Relaxed surfaces of GeBeO3 (Cmcm)

Miller indices refer to the conventional cell with roughly a = 2.8 Å, b = 8.2 Å, c = 7.1 Å. A slab's termination, or an adsorbate's site, needn't be the most stable one. Unless it was free, the lattice is the bulk crystal's, which may come from another functional.

A (011) slab (8 Be, 8 Ge and 24 O atoms), relaxed in r2SCAN:
40
Lattice="2.8793 0 0 0 11.216 0 0 0 25.4005" pbc="T T F"
O 2.803 6.553 7.483
O 1.375 3.986 7.689
O 1.364 8.733 8.037
Ge 2.813 5.095 8.313
Be 2.804 7.854 8.258
O 2.805 0.008 8.358
Ge 1.365 10.306 8.751
Be 1.373 2.961 8.882
O 2.813 2.777 9.516
O 1.362 5.351 9.62
O 2.804 7.726 10.032
O 1.364 9.985 10.511
O 1.374 1.288 11.081
Be 1.366 5.166 11.128
Ge 1.364 8.084 11.151
Ge 2.813 2.471 11.403
O 1.372 3.683 11.634
Be 1.372 11.066 11.584
O 1.365 6.376 12.071
O 2.805 8.71 12.263
O 1.373 10.966 13.1
O 2.813 2.084 13.293
O 2.806 4.777 13.73
Be 2.806 8.61 13.78
Ge 1.365 5.989 13.96
Ge 2.814 0.376 14.213
Be 2.812 3.294 14.235
O 2.804 7.172 14.283
O 2.814 9.691 14.852
O 1.374 0.734 15.331
O 2.816 3.109 15.743
O 1.365 5.683 15.848
Be 2.805 5.499 16.481
Ge 2.813 9.37 16.612
O 1.373 8.452 17.005
Be 1.374 0.606 17.105
Ge 1.365 3.365 17.05
O 2.814 10.943 17.326
O 2.803 4.474 17.675
O 1.375 1.907 17.88

A (023) slab (20 Be, 20 Ge and 60 O atoms), relaxed in r2SCAN with the first 26 atoms held:
100
Lattice="5.7585 0 0 1.4396 14.9023 0 0 0 24.1823" pbc="T T F"
Be 2.879 9.02 10.627
Be 5.759 9.02 10.627
Ge 2.879 6.117 11.063
Ge 5.759 6.117 11.063
Be 2.879 3.213 11.499
Be 5.759 3.213 11.499
O 1.44 6.893 12.017
O 4.319 6.893 12.017
O 1.44 11.548 11.968
O 4.319 11.548 11.968
O 1.44 14.28 11.983
O 4.319 14.28 11.983
Ge 1.44 0.604 12.091
Ge 4.319 0.604 12.091
O 2.879 1.829 12.199
O 5.759 1.829 12.199
O 2.879 4.562 12.215
O 5.759 4.562 12.215
O 2.879 9.217 12.165
O 5.759 9.217 12.165
Be 1.44 12.897 12.683
Be 4.319 12.897 12.683
Ge 1.44 9.993 13.119
Ge 4.319 9.993 13.119
Be 1.44 7.089 13.555
Be 4.319 7.089 13.555
O 2.87 9.355 7.275
O 5.734 9.372 7.253
O 1.411 2.38 7.544
O 4.331 2.416 7.508
O 1.427 6.913 7.633
O 4.319 6.909 7.633
O 2.868 4.824 7.934
O 5.753 4.785 7.919
Be 5.74 10.784 7.913
Ge 2.874 7.882 8.034
Ge 5.752 7.906 8.027
Be 2.87 10.741 7.983
Ge 2.872 3.082 8.172
O 1.43 11.427 8.174
O 4.301 11.458 8.184
O 7.051 14.415 8.223
Ge 5.745 3.018 8.345
Be 1.406 5.41 8.374
Be 4.338 5.408 8.372
O 4.363 14.826 8.432
Ge 2.78 14.407 8.999
Be 5.782 14.383 9.163
Be 2.975 1.174 9.838
O 2.88 7.765 9.832
O 5.757 7.764 9.827
O 2.934 2.834 9.904
O 2.867 10.373 9.924
O 5.747 10.354 9.927
O 5.801 3.181 10.013
O 1.448 5.556 10.01
O 4.31 5.551 10.01
Ge 1.395 11.687 9.996
Ge 4.333 11.683 10.027
O 2.864 12.85 10.011
O 5.739 12.856 10.002
O 4.321 0.645 10.282
O 1.499 0.75 10.263
O 1.38 0.458 13.919
O 4.317 0.562 13.901
O 1.455 3.26 14.171
O 4.338 3.254 14.18
Ge 2.924 4.423 14.186
Ge 5.744 4.427 14.156
O 2.871 10.554 14.172
O 5.767 10.559 14.172
O 4.276 12.929 14.169
Be 5.663 0.033 14.344
O 1.452 5.737 14.259
O 4.33 5.755 14.255
O 1.385 13.275 14.278
O 1.439 8.344 14.351
O 4.32 8.345 14.355
Be 4.295 1.727 15.02
Ge 1.539 1.703 15.183
O 5.714 1.283 15.751
Be 2.913 10.7 15.808
Be 5.739 10.701 15.811
Ge 4.333 13.091 15.838
O 3.026 1.695 15.959
O 2.889 4.682 16.008
O 5.777 4.652 15.999
Ge 1.447 13.027 16.01
Ge 1.445 8.228 16.149
Be 1.449 5.369 16.199
Ge 4.326 8.204 16.156
O 1.451 11.285 16.249
Be 4.337 5.326 16.27
O 4.325 11.324 16.264
O 2.892 9.196 16.549
O 5.758 9.2 16.549
O 2.908 13.729 16.639
O 5.746 13.694 16.674
O 4.343 6.738 16.93
O 1.448 6.754 16.908
